Relaxed structures: R-3m Bi(0001) on Pmmn Cu3Al(100)

4 cells of Bi(0001) on 3 of Cu3Al(100), with [1-210] along [001]; the film is strained by −0.6% and −2.4% in the plane and +2.4% along its normal. The learned potential PET-MAD placed the film on the substrate, for up to three pairs of terminations. DFT then relaxed up to 6 Å on each side of the interface, with the rest of the substrate held and the rest of the film rigid, and the same atoms of each slab alone.

The interface (Al18Bi24Cu54), relaxed in r2SCAN+rVV10:
96
Lattice="4.4982 0 0 0 15.2882 0 0 0 36" pbc="T T F"
Al 3.758 2.546 6.575
Al 3.758 7.642 6.575
Al 3.758 12.738 6.575
Cu 1.508 1.272 6.667
Cu 1.505 3.82 6.668
Cu 3.753 5.094 6.667
Cu 1.508 6.368 6.667
Cu 1.505 8.916 6.668
Cu 3.753 10.19 6.667
Cu 1.508 11.464 6.667
Cu 1.505 14.012 6.668
Cu 3.753 15.286 6.667
Al 0.734 -0.001 8.732
Cu 2.978 1.283 8.742
Cu 0.72 2.546 8.745
Cu 2.976 3.812 8.739
Al 0.734 5.096 8.732
Cu 2.978 6.379 8.742
Cu 0.72 7.642 8.745
Cu 2.976 8.908 8.739
Al 0.734 10.192 8.732
Cu 2.978 11.475 8.742
Cu 0.72 12.738 8.745
Cu 2.976 14.004 8.739
Cu 3.748 -0.001 10.808
Cu 1.504 1.27 10.811
Al 3.743 2.549 10.813
Cu 1.504 3.824 10.811
Cu 3.748 5.095 10.808
Cu 1.504 6.366 10.811
Al 3.743 7.645 10.813
Cu 1.504 8.92 10.811
Cu 3.748 10.191 10.808
Cu 1.504 11.462 10.811
Al 3.743 12.741 10.813
Cu 1.504 14.016 10.811
Cu 2.978 1.276 12.885
Cu 0.747 2.55 12.88
Cu 2.974 3.817 12.886
Al 0.737 5.099 12.89
Cu 2.978 6.383 12.894
Cu 0.752 7.645 12.893
Cu 2.988 8.915 12.902
Al 0.738 10.195 12.9
Cu 2.985 11.469 12.902
Cu 0.754 12.738 12.896
Cu 2.979 14.007 12.899
Al 0.731 15.284 12.893
Cu 3.724 5.096 14.944
Cu 3.721 0.005 14.966
Cu 1.497 1.277 14.956
Al 3.744 2.547 14.959
Cu 1.496 3.821 14.97
Cu 1.501 6.365 14.972
Al 3.753 7.641 15.005
Cu 1.516 8.918 14.973
Cu 3.75 10.194 14.974
Cu 1.515 11.469 14.987
Al 3.751 12.747 14.996
Cu 1.498 14.023 14.973
Al 0.696 0.023 17.029
Cu 2.958 3.833 17.04
Al 0.695 5.08 17.027
Al 0.773 10.191 17.041
Cu 2.942 1.271 17.055
Cu 0.737 2.543 17.05
Cu 2.99 6.362 17.067
Cu 0.746 7.658 17.073
Cu 2.989 8.907 17.088
Cu 2.997 11.489 17.084
Cu 0.732 12.738 17.076
Cu 2.982 14.011 17.067
Bi 3.691 2.572 19.451
Bi 1.573 6.51 19.547
Bi 3.628 10.215 19.588
Bi 1.597 13.929 19.556
Bi 3.833 0.032 21.206
Bi 1.439 3.886 21.162
Bi 3.811 7.686 21.318
Bi 1.394 11.448 21.33
Bi 1.496 1.211 23.603
Bi 3.74 5.023 23.598
Bi 1.5 8.852 23.619
Bi 3.727 12.685 23.608
Bi 3.74 2.487 25.286
Bi 1.491 6.31 25.286
Bi 3.74 10.132 25.286
Bi 1.491 13.954 25.286
Bi 1.49 3.731 27.871
Bi 3.739 7.553 27.871
Bi 1.49 11.375 27.871
Bi 3.739 15.197 27.871
Bi 1.49 1.163 29.508
Bi 3.739 4.985 29.508
Bi 1.49 8.807 29.508
Bi 3.739 12.629 29.508

The strained slab of R-3m Bi(0001) alone (Bi24), relaxed in r2SCAN+rVV10:
24
Lattice="4.4982 0 0 0 15.2882 0 0 0 24" pbc="T T F"
Bi 3.725 2.549 6.965
Bi 1.476 6.37 6.963
Bi 3.725 10.191 6.964
Bi 1.476 14.015 6.965
Bi 1.476 3.814 8.612
Bi 3.725 7.633 8.611
Bi 1.476 11.456 8.611
Bi 3.725 15.28 8.612
Bi 1.478 1.239 11.165
Bi 3.727 5.061 11.165
Bi 1.478 8.883 11.165
Bi 3.727 12.705 11.165
Bi 3.727 2.502 12.803
Bi 1.478 6.324 12.803
Bi 3.727 10.146 12.803
Bi 1.478 13.969 12.803
Bi 1.476 3.746 15.388
Bi 3.725 7.568 15.388
Bi 1.476 11.39 15.388
Bi 3.725 15.212 15.388
Bi 1.477 1.178 17.025
Bi 3.726 5 17.025
Bi 1.477 8.822 17.025
Bi 3.726 12.644 17.025
